Relaxed structures: I-43d Bi4Ge3O12(110) on Fm-3m CaF2(110)

1 cell of Bi4Ge3O12(110) on 4 of CaF2(110), with [1-11] along [1-1-1]; the film is strained by +3.7% and +3.7% in the plane and −1.6% along its normal. The learned potential PET-MAD placed the film on the substrate, for up to three pairs of terminations. DFT then relaxed up to 6 Å on each side of the interface, with the rest of the substrate held and the rest of the film rigid, and the same atoms of each slab alone.

The interface (20 Bi, 40 Ca, 80 F, 15 Ge and 60 O atoms), relaxed in r2SCAN+rVV10:
215
Lattice="7.6747 5.4269 0 -7.6747 5.4269 0 0 0 50.4" pbc="T T F"
F 0.003 1.426 7.069
F -3.834 4 7.077
F 0.003 4 7.077
F 3.841 4 7.077
F -3.835 6.853 7.069
F 0.003 6.853 7.069
F 3.84 6.853 7.069
F 0.003 9.427 7.077
Ca -1.916 2.713 7.256
Ca 1.922 2.713 7.256
Ca -1.916 8.14 7.256
Ca 1.921 8.14 7.256
Ca 0.001 0 8.928
Ca -3.836 5.427 8.928
Ca 0.001 5.427 8.928
Ca 3.839 5.427 8.928
F -5.754 4.078 9.033
F -1.916 4.078 9.033
F 1.921 4.078 9.033
F 5.758 4.078 9.033
F -5.754 6.775 9.031
F -1.917 6.775 9.031
F 1.921 6.775 9.031
F 5.758 6.775 9.031
F 0.001 1.355 10.914
F -3.836 4.071 10.915
F 0.001 4.071 10.915
F 3.839 4.071 10.915
F -3.836 6.782 10.914
F 0.001 6.782 10.914
F 3.839 6.782 10.914
F 0.001 9.498 10.915
Ca -1.918 2.713 10.95
Ca 1.919 2.713 10.95
Ca -1.918 8.14 10.95
Ca 1.919 8.14 10.95
Ca 0 0 12.844
F -1.919 1.357 12.844
F 1.919 1.357 12.844
F -5.756 4.07 12.844
F -1.919 4.07 12.844
F 1.919 4.07 12.844
F 5.756 4.07 12.844
Ca -3.837 5.427 12.844
Ca 0 5.427 12.844
Ca 3.837 5.427 12.844
F -1.919 6.784 12.844
F 1.919 6.784 12.844
F 0 1.357 14.763
Ca -1.919 2.713 14.763
Ca 1.919 2.713 14.763
F -3.837 4.07 14.763
F 0 4.07 14.763
F 3.837 4.07 14.763
F -3.837 6.784 14.763
F 0 6.784 14.763
F 3.837 6.784 14.763
Ca -1.919 8.14 14.763
Ca 1.919 8.14 14.763
F 0 9.497 14.763
Ca 0 0 16.682
F -1.919 1.357 16.682
F 1.919 1.357 16.682
F -5.756 4.07 16.682
F -1.919 4.07 16.682
F 1.919 4.07 16.682
F 5.756 4.07 16.682
Ca -3.837 5.427 16.682
Ca 0 5.427 16.682
Ca 3.837 5.427 16.682
F -1.919 6.784 16.682
F 1.919 6.784 16.682
F 0 1.357 18.601
Ca -1.919 2.713 18.601
Ca 1.919 2.713 18.601
F -3.837 4.07 18.601
F 0 4.07 18.601
F 3.837 4.07 18.601
F -3.837 6.784 18.601
F 0 6.784 18.601
F 3.837 6.784 18.601
Ca -1.919 8.14 18.601
Ca 1.919 8.14 18.601
F 0 9.497 18.601
F 1.869 1.34 20.509
F -1.918 1.376 20.508
F 1.907 4.045 20.512
F -5.723 4.052 20.511
F 5.715 4.09 20.518
Ca -3.841 5.425 20.532
Ca 0.026 5.435 20.515
Ca 3.826 5.433 20.507
Ca 7.663 5.421 20.495
F -1.919 6.779 20.494
F 1.942 6.771 20.526
F -1.872 4.084 20.56
F -3.915 6.801 22.345
F 0.056 9.461 22.335
F 3.92 6.797 22.434
F -0.015 6.874 22.354
Ca -2.002 8.163 22.407
F -0.067 1.35 22.458
Ca 1.912 2.623 22.453
Ca -1.906 2.782 22.455
F -3.83 4.1 22.489
F 3.708 4.106 22.469
Ca 1.979 8.123 22.46
F 0.16 4.116 22.581
F -2.123 6.757 24.119
F 5.795 4.18 24.179
Ca -0.21 5.742 24.241
F 1.957 6.433 24.237
Ca 0.094 10.684 24.219
F -1.841 4.184 24.29
Ca 3.988 5.432 24.291
F -5.803 6.652 24.319
F 1.945 9.348 24.402
F -1.995 1.511 24.453
Ca -3.868 5.412 24.556
F 2.505 3.721 24.941
Bi -0.83 2.653 26.208
O -0.273 6.927 26.195
O -0.531 0.474 26.352
O -3.612 7.31 26.467
Ge 2.881 3.131 26.652
O -2.823 3.779 26.747
Bi 1.793 7.349 26.925
O 1.296 2.723 27.217
O 3.39 4.705 27.217
O 1.421 9.381 27.323
Bi -1.722 7.087 27.723
Ge -0.047 10.265 27.656
O -1.396 9.178 27.998
O -1.241 2.487 28.32
Ge -2.921 3.196 28.406
O 0.652 6.723 28.634
O 3.551 7.364 28.58
O 0.329 0.291 29.12
Bi 4.332 5.075 29.202
Bi 0.673 2.416 29.549
O 4.064 2.901 29.583
O -3.087 4.307 29.739
Ge 0.954 6.035 30.217
O -0.223 4.739 30.399
O 2.492 5.196 30.387
Bi -5.808 4.349 30.518
O -5.336 6.47 30.801
O -0.929 2.037 30.951
Ge -3.855 7.414 31.062
O 0.843 7.399 31.314
O -2.436 6.468 31.478
Bi -1.95 4.342 31.645
O 5.085 5.285 31.695
O 0.163 10.161 31.824
Ge 6.661 6.041 31.967
O -4.562 4.075 32.258
O 3.401 2.943 32.491
Bi 3.271 5.093 32.907
Bi -0.566 7.814 32.901
O -0.445 5.662 33.306
O -0.723 1.356 33.531
Ge 2.828 8.758 33.823
O 4.004 7.452 33.971
O 1.255 8.002 34.1
Bi 1.882 1.633 34.156
O 1.393 3.761 34.322
O 4.672 4.68 34.499
Ge -0.042 4.699 34.723
O -4.74 4.687 34.938
O -1.477 3.754 35.124
Bi -1.962 1.627 35.286
O -1.322 8.025 35.347
O -4.076 7.441 35.473
Ge -2.905 8.755 35.62
O 0.658 1.369 35.914
O 0.379 5.666 36.132
Bi -3.344 5.109 36.538
Bi 0.501 7.822 36.548
O -3.448 2.95 36.95
O 4.489 4.075 37.183
Ge -6.738 6.05 37.476
O -0.232 10.161 37.621
O -5.157 5.312 37.748
Bi 1.871 4.345 37.793
O 2.369 6.47 37.96
O -0.902 7.398 38.14
Ge 3.806 7.41 38.361
O 5.264 6.432 38.538
O 0.944 1.999 38.556
Bi 5.763 4.32 38.935
O -2.716 5.372 38.94
O 0.081 4.734 38.986
Ge -1.116 6.015 39.195
Bi -0.826 2.426 39.706
O 2.953 4.216 39.669
O -3.934 2.848 39.939
Bi -4.61 5.598 40.302
O 7.101 5.776 40.334
O -0.893 6.562 40.836
O 0.88 2.679 41.235
Ge 2.547 3.455 41.188
O 1.513 9.59 41.337
O -4.055 7.533 41.426
Ge -3.459 3.05 41.718
Bi 1.612 6.614 41.732
O -3.37 4.774 41.836
Ge 0.006 10.317 41.767
O -1.766 2.527 41.907
O -1.342 9.227 42.001
O 2.254 4.614 42.449
Bi -1.688 7.269 42.652
O 3.278 7.496 42.748
Bi -0.052 2.594 43.133
O 0.152 0.569 43.15
O 0.269 6.835 43.279

The strained slab of I-43d Bi4Ge3O12(110) alone (20 Bi, 15 Ge and 60 O atoms), relaxed in r2SCAN+rVV10:
95
Lattice="7.6747 5.4269 0 -7.6747 5.4269 0 0 0 30.24" pbc="T T F"
O -0.224 7.119 6.586
Bi -0.459 2.578 6.726
O -0.656 0.5 6.869
O -2.478 3.604 7.044
O -3.352 7.541 7.114
Bi 1.762 7.353 7.227
O 1.465 9.375 7.733
O 1.546 2.468 7.923
O 3.227 4.717 8.038
Ge 3.217 2.977 8.092
Ge -0.016 10.253 8.079
Bi -1.538 7.054 8.176
O -1.296 9.152 8.593
Ge -2.699 3.257 8.74
O -0.978 2.635 8.785
O 0.853 6.681 9.029
O 3.779 7.412 8.971
Bi 4.442 5.434 9.646
O -7.271 5.71 9.56
O 3.839 2.789 9.889
Bi 0.726 2.396 10.124
O -2.958 4.367 10.06
Ge 1.041 6.022 10.632
Bi -5.842 4.289 10.897
O -0.126 4.733 10.869
O 2.64 5.331 10.885
O -1.052 2.004 11.32
O -5.343 6.37 11.33
Ge -3.892 7.343 11.472
O 0.844 7.388 11.706
O -2.435 6.457 11.871
Bi -1.949 4.331 12.038
O 5.087 5.274 12.088
O 0.165 10.15 12.217
Ge 6.662 6.03 12.36
O -4.561 4.064 12.651
O 3.402 2.932 12.884
Bi 3.272 5.082 13.3
Bi -0.565 7.803 13.294
O -0.444 5.651 13.699
O -0.721 1.345 13.924
Ge 2.83 8.747 14.216
O 4.005 7.441 14.364
Bi 1.884 1.622 14.549
O 1.256 7.991 14.493
O 1.394 3.75 14.714
O 4.674 4.669 14.892
Ge -0.041 4.688 15.116
O -4.738 4.676 15.331
O -1.476 3.743 15.517
Bi -1.961 1.616 15.678
O -1.321 8.014 15.74
O -4.075 7.43 15.866
Ge -2.904 8.744 16.012
O 0.659 1.358 16.306
O 0.38 5.655 16.525
Bi -3.343 5.098 16.93
Bi 0.502 7.811 16.941
O -3.446 2.938 17.343
O 4.491 4.064 17.576
Ge -6.737 6.039 17.869
O -0.231 10.15 18.014
O -5.156 5.301 18.141
Bi 1.873 4.334 18.186
O 2.37 6.459 18.352
O -0.9 7.387 18.533
Ge 3.807 7.399 18.754
O 0.945 1.988 18.949
O 5.266 6.421 18.93
Bi 5.764 4.309 19.328
O -2.714 5.361 19.333
O 0.082 4.723 19.379
Ge -1.115 6.004 19.588
Bi -0.824 2.415 20.099
O 2.954 4.205 20.062
O -3.932 2.836 20.332
Bi -4.608 5.587 20.695
O 7.102 5.764 20.726
O -0.892 6.551 21.229
O 0.881 2.668 21.628
Ge 2.549 3.444 21.581
O 1.514 9.578 21.729
O -4.053 7.522 21.819
Ge -3.458 3.039 22.11
Bi 1.613 6.603 22.125
O -3.368 4.763 22.229
Ge 0.007 10.306 22.16
O -1.764 2.516 22.3
O -1.341 9.216 22.394
O 2.256 4.603 22.842
Bi -1.687 7.258 23.045
O 3.279 7.485 23.141
O 0.154 0.557 23.543
Bi -0.05 2.583 23.525
O 0.271 6.824 23.672

The interface (20 Bi, 40 Ca, 80 F, 15 Ge and 60 O atoms), relaxed in r2SCAN+rVV10:
215
Lattice="7.6747 5.4269 0 -7.6747 5.4269 0 0 0 50.4" pbc="T T F"
F 0.003 1.426 6.774
F -3.834 4 6.782
F 0.003 4 6.782
F 3.841 4 6.782
F -3.835 6.853 6.774
F 0.003 6.853 6.774
F 3.84 6.853 6.774
F 0.003 9.427 6.782
Ca -1.916 2.713 6.962
Ca 1.922 2.713 6.962
Ca -1.916 8.14 6.962
Ca 1.921 8.14 6.962
Ca 0.001 0 8.633
Ca -3.836 5.427 8.633
Ca 0.001 5.427 8.633
Ca 3.839 5.427 8.633
F -5.754 4.078 8.738
F -1.916 4.078 8.738
F 1.921 4.078 8.738
F 5.758 4.078 8.738
F -5.754 6.775 8.736
F -1.917 6.775 8.736
F 1.921 6.775 8.736
F 5.758 6.775 8.736
F 0.001 1.355 10.62
F -3.836 4.071 10.621
F 0.001 4.071 10.621
F 3.839 4.071 10.621
F -3.836 6.782 10.62
F 0.001 6.782 10.62
F 3.839 6.782 10.62
F 0.001 9.498 10.621
Ca -1.918 2.713 10.656
Ca 1.919 2.713 10.656
Ca -1.918 8.14 10.656
Ca 1.919 8.14 10.656
Ca 0 0 12.55
F -1.919 1.357 12.55
F 1.919 1.357 12.55
F -5.756 4.07 12.55
F -1.919 4.07 12.55
F 1.919 4.07 12.55
F 5.756 4.07 12.55
Ca -3.837 5.427 12.55
Ca 0 5.427 12.55
Ca 3.837 5.427 12.55
F -1.919 6.784 12.55
F 1.919 6.784 12.55
F 0 1.357 14.469
Ca -1.919 2.713 14.469
Ca 1.919 2.713 14.469
F -3.837 4.07 14.469
F 0 4.07 14.469
F 3.837 4.07 14.469
F -3.837 6.784 14.469
F 0 6.784 14.469
F 3.837 6.784 14.469
Ca -1.919 8.14 14.469
Ca 1.919 8.14 14.469
F 0 9.497 14.469
Ca 0 0 16.387
F -1.919 1.357 16.387
F 1.919 1.357 16.387
F -5.756 4.07 16.387
F -1.919 4.07 16.387
F 1.919 4.07 16.387
F 5.756 4.07 16.387
Ca -3.837 5.427 16.387
Ca 0 5.427 16.387
Ca 3.837 5.427 16.387
F -1.919 6.784 16.387
F 1.919 6.784 16.387
F 0 1.357 18.306
Ca -1.919 2.713 18.306
Ca 1.919 2.713 18.306
F -3.837 4.07 18.306
F 0 4.07 18.306
F 3.837 4.07 18.306
F -3.837 6.784 18.306
F 0 6.784 18.306
F 3.837 6.784 18.306
Ca -1.919 8.14 18.306
Ca 1.919 8.14 18.306
F 0 9.497 18.306
F -1.907 1.352 20.228
F 1.884 1.354 20.238
F -1.903 4.058 20.178
F 1.925 4.067 20.249
Ca -3.833 5.436 20.22
Ca -0.011 5.436 20.218
Ca 3.836 5.409 20.202
F -1.941 6.797 20.163
F 1.96 6.774 20.217
F 1.876 9.501 20.242
Ca -0.005 10.845 20.244
F -1.916 9.474 20.25
F 0.056 6.887 22.027
Ca -1.906 2.762 22.053
F -3.87 3.992 22.053
F 0.054 3.989 22.131
F 3.902 6.79 22.149
F -3.944 6.854 22.107
Ca -1.94 8.03 22.11
F -0.009 1.327 22.225
Ca 1.904 2.688 22.243
F 3.856 4.064 22.154
Ca 1.914 8.144 22.168
F -0.091 9.492 22.25
F -1.916 5.591 22.634
Ca -3.809 5.377 23.864
Ca -0.041 5.406 23.86
Ca 3.682 5.448 23.91
F 1.78 6.654 23.894
F -5.668 4.056 24.039
Ca -7.481 5.342 24.106
F 5.85 6.577 24.109
F -5.676 6.7 24.121
F 1.915 4.066 24.193
F -2.055 3.623 24.301
F 5.593 3.998 24.374
O -2.012 6.372 25.135
O 3.708 7.017 25.795
Bi -1.919 2.25 26.011
O -0.279 4.399 26.345
O -0.178 0.502 26.479
Ge -1.743 5.43 26.537
O -2.927 4.191 26.898
Bi -2.396 8.762 26.863
Ge 3.359 6.396 27.389
O 4.745 5.349 27.615
O 1.789 5.671 27.608
O -5.744 4.5 27.773
O -1.594 6.654 27.781
Bi 1.058 3.751 27.863
Ge -7.326 5.197 27.96
O -0.741 9.181 28.224
O 3.773 2.867 28.364
O 3.543 7.529 28.707
Bi -4.053 4.285 28.98
Bi -0.008 7.211 29.145
O 0.166 0.756 29.424
O -0.132 4.708 29.4
Ge -3.495 7.829 30.007
Bi 5.096 6.208 30.262
O -4.564 6.481 30.342
O -1.825 7.286 30.329
O -2.1 2.901 30.446
O 2.14 9.188 30.581
Ge -0.655 3.782 30.849
O 4.059 3.797 31.07
O 0.779 2.866 31.235
Bi -6.409 6.167 31.402
O 0.626 7.11 31.452
O 3.379 6.559 31.581
Ge 2.202 7.865 31.724
O 6.328 5.9 32.014
O -1.059 4.768 32.248
Bi 2.649 4.212 32.658
Bi -1.188 6.917 32.664
O 2.77 2.059 33.063
O 2.493 8.607 33.288
Ge 6.044 5.156 33.58
O -0.455 9.277 33.728
Bi -2.577 3.458 33.913
O 4.47 4.4 33.857
O -3.067 5.586 34.078
O 0.213 6.504 34.256
Ge -4.502 6.524 34.48
O -1.524 1.085 34.695
O -5.936 5.578 34.881
Bi 1.253 8.879 35.043
O 1.894 4.423 35.104
O -0.861 3.838 35.23
Ge 0.311 5.153 35.376
O -3.801 3.194 35.67
O -4.08 7.491 35.889
Bi -0.128 1.507 36.294
Bi 3.716 4.22 36.305
O -0.232 10.201 36.707
O 0.03 5.9 36.94
Ge 4.152 7.875 37.233
O 2.983 6.559 37.378
O -1.942 1.71 37.505
Bi -2.588 6.17 37.55
O -2.09 8.294 37.716
O 2.314 3.796 37.897
Ge -0.653 9.234 38.118
O -3.516 3.855 38.301
O 0.783 8.322 38.53
O 0.488 1.841 38.667
Bi 1.216 6.199 38.694
O -4.37 6.562 38.736
Ge 2.14 2.426 38.985
O -1.256 5.919 39.296
O 6.533 4.718 39.574
Bi -1.403 1.682 39.826
Bi -4.846 4.312 39.997
O 3.348 7.652 40.216
O 2.365 2.926 40.672
Ge -1.561 5.328 40.938
O -0.712 3.731 41.089
Bi -2.257 9.022 41.148
O -3.245 4.964 41.18
O 4.535 5.525 41.201
O 0.133 1.088 41.288
O 1.517 5.954 41.534
Ge 3.211 6.57 41.598
O -1.114 6.711 41.937
O 1.293 9.224 41.985
Bi 0.976 2.845 42.283
Ge -7.318 5.205 42.546
O -1.169 9.777 42.782
Bi 0.839 7.347 43.047
O 3.034 7.246 43.182
O 1.077 0.929 43.6

The strained slab of I-43d Bi4Ge3O12(110) alone (20 Bi, 15 Ge and 60 O atoms), relaxed in r2SCAN+rVV10:
95
Lattice="7.6747 5.4269 0 -7.6747 5.4269 0 0 0 32" pbc="T T F"
O -2.427 6.5 6.886
Bi -1.794 2.321 7.255
O 3.966 6.879 7.383
O -0.226 4.334 7.657
Ge -1.653 5.372 7.929
Bi -2.577 8.351 8.328
O -2.664 3.951 8.377
O -0.677 1.022 8.497
Ge 3.124 6.472 8.842
O 1.352 6.22 8.863
O -6.009 4.66 9.246
O 3.466 4.795 9.23
O -1.47 6.579 9.234
Bi 1.26 4.106 9.307
Ge 0.066 10.697 9.587
O -0.998 9.254 9.665
O -3.868 7.763 9.867
O 3.471 7.542 10.181
Bi -4.227 4.305 10.405
Bi -0.008 7.285 10.668
O 0.021 4.875 11.001
O -0.002 0.639 11.144
Ge -3.503 7.748 11.591
Bi 5.108 6.275 11.8
O -2.075 2.974 11.873
O -1.843 7.214 11.876
O -4.551 6.381 11.962
O 2.164 9.164 12.079
Ge -0.62 3.841 12.337
O 4.04 3.78 12.601
O 0.761 2.849 12.765
Bi -6.427 6.15 12.932
O 0.608 7.093 12.983
O 3.361 6.542 13.111
Ge 2.184 7.849 13.254
O 6.31 5.883 13.545
O -1.077 4.751 13.778
Bi 2.631 4.195 14.188
Bi -1.207 6.9 14.194
O 2.752 2.043 14.593
O 2.475 8.59 14.818
Ge 6.026 5.139 15.11
O -0.473 9.26 15.258
Bi -2.595 3.441 15.443
O 4.452 4.383 15.387
O -3.085 5.569 15.608
O 0.195 6.488 15.786
Ge -4.52 6.507 16.01
O 6.132 6.495 16.225
O -5.954 5.562 16.412
O 1.875 4.406 16.634
Bi 1.235 8.862 16.573
O -0.879 3.822 16.761
Ge 0.292 5.136 16.907
O -3.819 3.177 17.201
O -4.098 7.474 17.419
Bi -0.147 1.49 17.825
Bi 3.698 4.203 17.835
O -0.25 10.184 18.237
O 0.012 5.883 18.47
Ge 4.134 7.858 18.763
O 2.965 6.542 18.909
O -1.96 1.693 19.035
Bi -2.606 6.153 19.08
O -2.108 8.278 19.247
O 2.296 3.779 19.427
Ge -0.671 9.218 19.648
O -3.534 3.838 19.832
O 0.765 8.305 20.061
O 0.47 1.825 20.197
Bi 1.198 6.182 20.224
O -4.388 6.545 20.266
Ge 2.122 2.41 20.515
O -1.274 5.903 20.826
O 6.515 4.701 21.105
Bi -1.421 1.665 21.356
Bi -4.864 4.295 21.527
O 3.33 7.636 21.746
O 2.346 2.91 22.202
Ge -1.579 5.311 22.468
O -0.73 3.714 22.619
O -3.264 4.947 22.71
O 4.517 5.508 22.731
Bi -2.275 9.005 22.678
O 0.115 1.071 22.818
O 1.499 5.937 23.064
Ge 3.192 6.553 23.128
O -1.132 6.694 23.467
O 1.275 9.207 23.515
Bi 0.958 2.828 23.813
Ge -7.336 5.189 24.076
O -1.187 9.76 24.312
Bi 0.821 7.33 24.577
O 3.016 7.229 24.712
O 1.058 0.912 25.13
